Relaxed structures from a DFT study of the MnP-type NiSi(010) / hcp Ti(0001) junction

They can include metastable forms and reference structures, such as a clean host or a free molecule. Learned potentials proposed many of the starting structures, and made any amorphous part.

The stack (14 Ni, 14 Si and 18 Ti atoms), relaxed in r2SCAN under constraints:
46
Lattice="5.0979 0 0 0 5.7208 0 0 0 35" pbc="T T F"
Si 0.959 1.33 6.5
Ni 2.622 2.874 6.5
Ni 0.073 3.546 6.5
Si 3.508 5.09 6.5
Ni 0.005 0.014 8.147
Ni 2.554 0.685 8.147
Si 4.217 2.23 8.147
Si 1.668 4.19 8.147
Si 0.959 1.33 9.794
Ni 2.622 2.874 9.794
Ni 0.073 3.546 9.794
Si 3.508 5.09 9.794
Ni 0 0.014 11.424
Ni 2.551 0.684 11.425
Si 4.221 2.225 11.438
Si 1.67 4.194 11.438
Si 0.977 1.294 13.113
Ni 2.627 2.878 13.055
Ni 0.079 3.54 13.057
Si 3.527 5.124 13.113
Si 4.237 2.105 14.595
Si 1.69 4.313 14.596
Ni 5.05 0.004 14.731
Ni 2.501 0.694 14.73
Ni 2.709 2.972 16.039
Ni 0.16 3.446 16.036
Ti 4.083 1.177 17.114
Ti 1.536 5.237 17.118
Si 1.323 2.094 17.485
Si 3.875 4.321 17.489
Ti 2.947 2.611 19.41
Ti 0.399 3.799 19.415
Ti 0.41 0.975 19.629
Ti 2.958 5.435 19.633
Ti 1.423 2.495 21.827
Ti 3.971 3.912 21.827
Ti 3.879 1.123 21.856
Ti 1.328 5.288 21.857
Ti 0.435 1.058 24.235
Ti 2.984 2.489 24.235
Ti 0.435 3.919 24.235
Ti 2.984 5.349 24.235
Ti 3.888 1.058 26.574
Ti 1.339 2.489 26.574
Ti 3.888 3.919 26.574
Ti 1.339 5.349 26.574

The stack (14 Ni, 14 Si and 18 Ti atoms), relaxed in r2SCAN under constraints:
46
Lattice="5.0979 0 0 0 5.7208 0 0 0 35" pbc="T T F"
Si 0.959 1.33 6.5
Ni 2.622 2.874 6.5
Ni 0.073 3.546 6.5
Si 3.508 5.09 6.5
Ni 0.005 0.014 8.147
Ni 2.554 0.685 8.147
Si 4.217 2.23 8.147
Si 1.668 4.19 8.147
Si 0.959 1.33 9.794
Ni 2.622 2.874 9.794
Ni 0.073 3.546 9.794
Si 3.508 5.09 9.794
Ni 0 0.014 11.425
Ni 2.55 0.683 11.426
Si 4.22 2.224 11.436
Si 1.67 4.194 11.436
Si 0.974 1.3 13.11
Ni 2.625 2.877 13.053
Ni 0.077 3.541 13.054
Si 3.524 5.118 13.111
Si 4.236 2.113 14.6
Si 1.688 4.305 14.601
Ni 5.054 0.006 14.72
Ni 2.505 0.691 14.72
Ni 2.697 2.963 16.056
Ni 0.147 3.455 16.054
Ti 4.077 1.151 17.096
Ti 1.53 5.261 17.101
Si 1.303 2.111 17.514
Si 3.856 4.303 17.518
Ti 2.963 2.564 19.432
Ti 0.415 3.843 19.438
Ti 0.413 0.984 19.648
Ti 2.961 5.422 19.654
Ti 4.547 2.51 21.835
Ti 2 3.895 21.836
Ti 2.102 1.115 21.885
Ti 4.655 5.293 21.885
Ti 0.451 1.058 24.262
Ti 3 2.488 24.262
Ti 0.451 3.919 24.262
Ti 3 5.349 24.262
Ti 2.096 1.058 26.602
Ti 4.645 2.488 26.602
Ti 2.096 3.919 26.602
Ti 4.645 5.349 26.602

The stack (14 Ni, 14 Si and 18 Ti atoms), relaxed in r2SCAN under constraints:
46
Lattice="5.0979 0 0 0 5.7208 0 0 0 35" pbc="T T F"
Si 0.959 1.33 6.5
Ni 2.622 2.874 6.5
Ni 0.073 3.546 6.5
Si 3.508 5.09 6.5
Ni 0.005 0.014 8.147
Ni 2.554 0.685 8.147
Si 4.217 2.23 8.147
Si 1.668 4.19 8.147
Si 0.959 1.33 9.794
Ni 2.622 2.874 9.794
Ni 0.073 3.546 9.794
Si 3.508 5.09 9.794
Ni 2.552 0.693 11.391
Si 4.234 2.214 11.441
Si 1.658 4.221 11.412
Ni 5.086 0.025 11.49
Ni 2.631 2.905 12.984
Si 1.1 1.262 13.101
Ni 0.033 3.533 13.061
Si 3.477 5.147 13.134
Si 1.608 4.28 14.541
Ni 5.085 0.065 14.62
Si 4.039 2.288 14.794
Ni 2.729 0.346 15.175
Ni 1.223 2.213 15.184
Ni 2.986 3.726 16.298
Ti 0.185 3.962 16.873
Ti 4.535 1.171 17.102
Si 2.149 5.546 17.4
Si 1.948 2.157 17.47
Ti 3.168 3.86 19.049
Ti 0.504 5.371 19.438
Ti 0.462 2.504 19.518
Ti 3.127 1.011 19.585
Ti 2.196 2.53 21.74
Ti 4.617 3.939 21.709
Ti 2.153 5.268 21.735
Ti 4.806 1.044 21.828
Ti 3.123 1.048 24.145
Ti 0.574 2.478 24.145
Ti 3.123 3.909 24.145
Ti 0.574 5.339 24.145
Ti 4.768 1.048 26.484
Ti 2.219 2.478 26.484
Ti 4.768 3.909 26.484
Ti 2.219 5.339 26.484

The stack (14 Ni, 14 Si and 18 Ti atoms), relaxed in r2SCAN under constraints:
46
Lattice="5.0979 0 0 0 5.7208 0 0 0 35" pbc="T T F"
Si 0.959 1.33 6.5
Ni 2.622 2.874 6.5
Ni 0.073 3.546 6.5
Si 3.508 5.09 6.5
Ni 0.005 0.014 8.147
Ni 2.554 0.685 8.147
Si 4.217 2.23 8.147
Si 1.668 4.19 8.147
Si 0.959 1.33 9.794
Ni 2.622 2.874 9.794
Ni 0.073 3.546 9.794
Si 3.508 5.09 9.794
Ni 2.552 0.692 11.394
Si 4.233 2.215 11.441
Si 1.661 4.22 11.413
Ni 5.087 0.024 11.488
Ni 2.635 2.903 12.985
Si 1.085 1.276 13.089
Ni 0.039 3.533 13.061
Si 3.479 5.148 13.139
Si 1.622 4.278 14.545
Ni 5.095 0.059 14.616
Si 4.056 2.265 14.788
Ni 2.746 0.334 15.203
Ni 1.246 2.205 15.178
Ni 3.02 3.705 16.292
Ti 0.217 3.947 16.868
Ti 4.576 1.158 17.106
Si 2.212 5.514 17.422
Si 1.993 2.132 17.463
Ti 3.21 3.833 19.069
Ti 0.532 5.372 19.413
Ti 0.506 2.47 19.52
Ti 3.066 1.009 19.618
Ti 1.533 3.934 21.704
Ti 4.024 5.24 21.729
Ti 1.335 1.032 21.827
Ti 3.961 2.525 21.754
Ti 3.038 1.034 24.149
Ti 0.489 2.465 24.149
Ti 3.038 3.895 24.149
Ti 0.489 5.325 24.149
Ti 1.392 1.034 26.488
Ti 3.941 2.465 26.488
Ti 1.392 3.895 26.488
Ti 3.941 5.325 26.488

The stack (14 Ni, 14 Si and 18 Ti atoms), relaxed in r2SCAN under constraints:
46
Lattice="5.0979 0 0 0 5.7208 0 0 0 35" pbc="T T F"
Si 0.959 1.33 6.5
Ni 2.622 2.874 6.5
Ni 0.073 3.546 6.5
Si 3.508 5.09 6.5
Ni 0.005 0.014 8.147
Ni 2.554 0.685 8.147
Si 4.217 2.23 8.147
Si 1.668 4.19 8.147
Si 0.959 1.33 9.794
Ni 2.622 2.874 9.794
Ni 0.073 3.546 9.794
Si 3.508 5.09 9.794
Ni 2.545 0.692 11.422
Si 4.235 2.219 11.448
Si 1.661 4.194 11.424
Ni 0 0.019 11.452
Ni 2.624 2.877 13.04
Si 0.953 1.334 13.106
Ni 0.073 3.542 13.07
Si 3.521 5.098 13.058
Ni 2.663 0.739 14.612
Si 1.66 4.348 14.585
Ni 5.034 0.016 14.67
Si 3.933 2.707 14.96
Ni 1.038 2.247 15.338
Ni 3.21 4.701 16.184
Ti 4.486 1.103 16.951
Ti 0.345 4.17 16.95
Si 2.494 2.807 17.18
Si 1.958 0.504 17.331
Ti 3.222 4.518 18.957
Ti 0.735 2.92 19.334
Ti 0.585 0.067 19.438
Ti 3.261 1.625 19.433
Ti 2.357 0.084 21.603
Ti 2.299 3.053 21.624
Ti 4.778 4.357 21.627
Ti 4.939 1.564 21.698
Ti 0.71 0.125 24.03
Ti 3.259 1.555 24.03
Ti 0.71 2.985 24.03
Ti 3.259 4.415 24.03
Ti 2.356 0.125 26.369
Ti 4.904 1.555 26.369
Ti 2.356 2.985 26.369
Ti 4.904 4.415 26.369

The stack (13 Ni, 13 Si and 18 Ti atoms), relaxed in r2SCAN under constraints:
44
Lattice="5.0979 0 0 0 5.7208 0 0 0 35" pbc="T T F"
Si 0.959 1.33 6.5
Ni 2.622 2.874 6.5
Ni 0.073 3.546 6.5
Si 3.508 5.09 6.5
Ni 0.005 0.014 8.147
Ni 2.554 0.685 8.147
Si 4.217 2.23 8.147
Si 1.668 4.19 8.147
Si 0.959 1.33 9.794
Ni 2.622 2.874 9.794
Ni 0.073 3.546 9.794
Si 3.508 5.09 9.794
Ni 5.093 0.018 11.43
Ni 2.548 0.679 11.43
Si 4.221 2.234 11.444
Si 1.654 4.19 11.445
Si 0.943 1.341 13.098
Ni 2.619 2.844 13.054
Ni 0.052 3.541 13.14
Si 3.553 5.124 13.107
Si 1.664 4.306 14.534
Ni 2.526 0.624 14.699
Ni 0.018 0.163 14.786
Si 4.096 2.217 14.756
Ti 1.326 2.417 16.17
Ti 3.788 4.319 16.223
Si 1.37 5.384 16.682
Ni 3.682 1.384 16.814
Ti 2.302 3.726 18.598
Ti 4.853 2.421 18.726
Ti 4.838 5.25 18.729
Ti 2.297 0.906 18.779
Ti 0.622 0.953 21.022
Ti 3.205 2.39 21.009
Ti 0.705 3.824 20.981
Ti 3.216 5.191 21.012
Ti 2.265 0.941 23.413
Ti 4.814 2.371 23.413
Ti 2.265 3.802 23.413
Ti 4.814 5.232 23.413
Ti 0.62 0.941 25.752
Ti 3.169 2.371 25.752
Ti 0.62 3.802 25.752
Ti 3.169 5.232 25.752

The stack (14 Ni, 14 Si and 20 Ti atoms), relaxed in r2SCAN under constraints:
48
Lattice="5.0979 0 0 0 5.7208 0 0 0 35" pbc="T T F"
Si 0.959 1.33 6.5
Ni 2.622 2.874 6.5
Ni 0.073 3.546 6.5
Si 3.508 5.09 6.5
Ni 0.005 0.014 8.147
Ni 2.554 0.685 8.147
Si 4.217 2.23 8.147
Si 1.668 4.19 8.147
Si 0.959 1.33 9.794
Ni 2.622 2.874 9.794
Ni 0.073 3.546 9.794
Si 3.508 5.09 9.794
Ni 5.096 0.014 11.434
Ni 2.548 0.684 11.434
Si 4.217 2.222 11.433
Si 1.668 4.197 11.433
Si 0.958 1.325 13.084
Ni 2.621 2.874 13.061
Ni 0.072 3.546 13.061
Si 3.507 5.095 13.085
Ni 0.004 0.012 14.743
Ni 2.553 0.688 14.744
Si 4.2 2.227 14.72
Si 1.651 4.193 14.721
Si 0.992 1.417 16.288
Ni 2.622 2.946 16.319
Ni 0.073 3.474 16.319
Si 3.542 5.005 16.288
Ti 3.847 1.231 17.949
Ti 1.298 5.187 17.941
Ti 1.242 2.456 18.563
Ti 3.792 3.964 18.561
Ti 2.302 0.921 20.478
Ti 4.851 5.5 20.477
Ti 4.611 2.458 20.68
Ti 2.063 3.963 20.678
Ti 3.748 1.04 22.941
Ti 1.268 2.452 22.936
Ti 3.817 3.97 22.937
Ti 1.199 5.381 22.941
Ti 2.176 1.066 25.297
Ti 4.724 2.496 25.297
Ti 2.176 3.926 25.297
Ti 4.724 5.356 25.297
Ti 3.821 1.066 27.637
Ti 1.272 2.496 27.637
Ti 3.821 3.926 27.637
Ti 1.272 5.356 27.637

The stack (14 Ni, 14 Si and 18 Ti atoms, net moment 4.7 μB), relaxed in r2SCAN under constraints:
46
Lattice="5.0979 0 0 0 5.7208 0 0 0 35" pbc="T T F"
Si 0.959 1.33 6.5
Ni 2.622 2.874 6.5
Ni 0.073 3.546 6.5
Si 3.508 5.09 6.5
Ni 0.005 0.014 8.147
Ni 2.554 0.685 8.147
Si 4.217 2.23 8.147
Si 1.668 4.19 8.147
Si 0.959 1.33 9.794
Ni 2.622 2.874 9.794
Ni 0.073 3.546 9.794
Si 3.508 5.09 9.794
Ni 0 0.015 11.425
Ni 2.55 0.683 11.426
Si 4.22 2.224 11.436
Si 1.67 4.194 11.436
Si 0.974 1.3 13.111
Ni 2.626 2.877 13.052
Ni 0.077 3.541 13.053
Si 3.524 5.119 13.111
Si 4.236 2.115 14.601
Si 1.687 4.304 14.601
Ni 5.055 0.007 14.721
Ni 2.506 0.691 14.719
Ni 2.697 2.964 16.058
Ni 0.148 3.455 16.057
Ti 4.08 1.153 17.097
Ti 1.532 5.263 17.1
Si 1.306 2.114 17.519
Si 3.857 4.304 17.521
Ti 2.963 2.566 19.44
Ti 0.415 3.847 19.444
Ti 0.413 0.988 19.652
Ti 2.961 5.424 19.655
Ti 4.556 2.511 21.838
Ti 2.008 3.901 21.838
Ti 2.105 1.116 21.889
Ti 4.655 5.297 21.889
Ti 0.44 1.06 24.286
Ti 2.989 2.49 24.286
Ti 0.44 3.921 24.286
Ti 2.989 5.351 24.286
Ti 2.085 1.06 26.625
Ti 4.634 2.49 26.625
Ti 2.085 3.921 26.625
Ti 4.634 5.351 26.625

The stack (14 Ni, 14 Si and 18 Ti atoms, net moment 4.8 μB), relaxed in r2SCAN under constraints:
46
Lattice="5.0979 0 0 0 5.7208 0 0 0 35" pbc="T T F"
Si 0.959 1.33 6.5
Ni 2.622 2.874 6.5
Ni 0.073 3.546 6.5
Si 3.508 5.09 6.5
Ni 0.005 0.014 8.147
Ni 2.554 0.685 8.147
Si 4.217 2.23 8.147
Si 1.668 4.19 8.147
Si 0.959 1.33 9.794
Ni 2.622 2.874 9.794
Ni 0.073 3.546 9.794
Si 3.508 5.09 9.794
Ni 0 0.014 11.424
Ni 2.55 0.684 11.425
Si 4.22 2.225 11.438
Si 1.67 4.193 11.438
Si 0.976 1.296 13.112
Ni 2.626 2.878 13.056
Ni 0.078 3.54 13.057
Si 3.526 5.123 13.113
Si 4.236 2.106 14.596
Si 1.688 4.312 14.597
Ni 5.051 0.005 14.728
Ni 2.502 0.692 14.727
Ni 2.703 2.968 16.04
Ni 0.154 3.451 16.037
Ti 4.077 1.174 17.113
Ti 1.53 5.241 17.117
Si 1.314 2.1 17.49
Si 3.867 4.317 17.493
Ti 2.941 2.608 19.419
Ti 0.393 3.802 19.424
Ti 0.403 0.975 19.63
Ti 2.95 5.436 19.634
Ti 1.403 2.493 21.83
Ti 3.951 3.917 21.83
Ti 3.866 1.12 21.86
Ti 1.315 5.291 21.861
Ti 0.432 1.061 24.257
Ti 2.981 2.491 24.257
Ti 0.432 3.921 24.257
Ti 2.981 5.351 24.257
Ti 3.884 1.061 26.597
Ti 1.335 2.491 26.597
Ti 3.884 3.921 26.597
Ti 1.335 5.351 26.597

One of the parted halves (14 Ni and 14 Si atoms), relaxed in r2SCAN with the first 12 atoms held:
28
Lattice="5.0979 0 0 0 5.7208 0 0 0 35" pbc="T T F"
Si 0.959 1.33 6.5
Ni 2.622 2.874 6.5
Ni 0.073 3.546 6.5
Si 3.508 5.09 6.5
Ni 0.005 0.014 8.147
Ni 2.554 0.685 8.147
Si 4.217 2.23 8.147
Si 1.668 4.19 8.147
Si 0.959 1.33 9.794
Ni 2.622 2.874 9.794
Ni 0.073 3.546 9.794
Si 3.508 5.09 9.794
Ni 5.093 0.016 11.438
Ni 2.545 0.684 11.438
Si 4.219 2.218 11.424
Si 1.669 4.203 11.423
Ni 2.621 2.875 13.041
Ni 0.073 3.549 13.041
Si 0.957 1.336 13.088
Si 3.507 5.089 13.09
Ni 0.005 0.029 14.724
Ni 2.555 0.679 14.725
Si 4.204 2.219 14.704
Si 1.655 4.209 14.703
Ni 2.647 2.89 16.178
Ni 0.098 3.539 16.178
Si 0.947 1.442 16.284
Si 3.495 4.986 16.282

One of the parted halves (20 Ti atoms), relaxed in r2SCAN with the first 8 atoms held:
20
Lattice="5.0979 0 0 0 5.7208 0 0 0 35" pbc="T T F"
Ti 0.44 1.06 24.286
Ti 2.989 2.49 24.286
Ti 0.44 3.921 24.286
Ti 2.989 5.351 24.286
Ti 2.085 1.06 26.625
Ti 4.634 2.49 26.625
Ti 2.085 3.921 26.625
Ti 4.634 5.351 26.625
Ti 2.076 3.919 17.35
Ti 4.642 5.347 17.338
Ti 2.074 1.057 17.351
Ti 4.63 2.484 17.374
Ti 0.447 1.049 19.537
Ti 2.983 2.49 19.535
Ti 0.446 3.927 19.534
Ti 3.009 5.35 19.518
Ti 2.055 1.056 21.932
Ti 4.606 2.491 21.933
Ti 2.054 3.924 21.931
Ti 4.597 5.35 21.932

One of the parted halves (20 Ti atoms, net moment 10.2 μB), relaxed in r2SCAN with the first 8 atoms held:
20
Lattice="5.0979 0 0 0 5.7208 0 0 0 35" pbc="T T F"
Ti 0.44 1.06 24.286
Ti 2.989 2.49 24.286
Ti 0.44 3.921 24.286
Ti 2.989 5.351 24.286
Ti 2.085 1.06 26.625
Ti 4.634 2.49 26.625
Ti 2.085 3.921 26.625
Ti 4.634 5.351 26.625
Ti 2.078 1.057 17.28
Ti 4.627 2.489 17.283
Ti 2.078 3.92 17.28
Ti 4.627 5.349 17.277
Ti 0.447 1.055 19.503
Ti 2.993 2.488 19.503
Ti 0.448 3.921 19.503
Ti 3 5.348 19.503
Ti 2.076 1.059 21.92
Ti 4.625 2.49 21.921
Ti 2.076 3.92 21.92
Ti 4.624 5.35 21.92
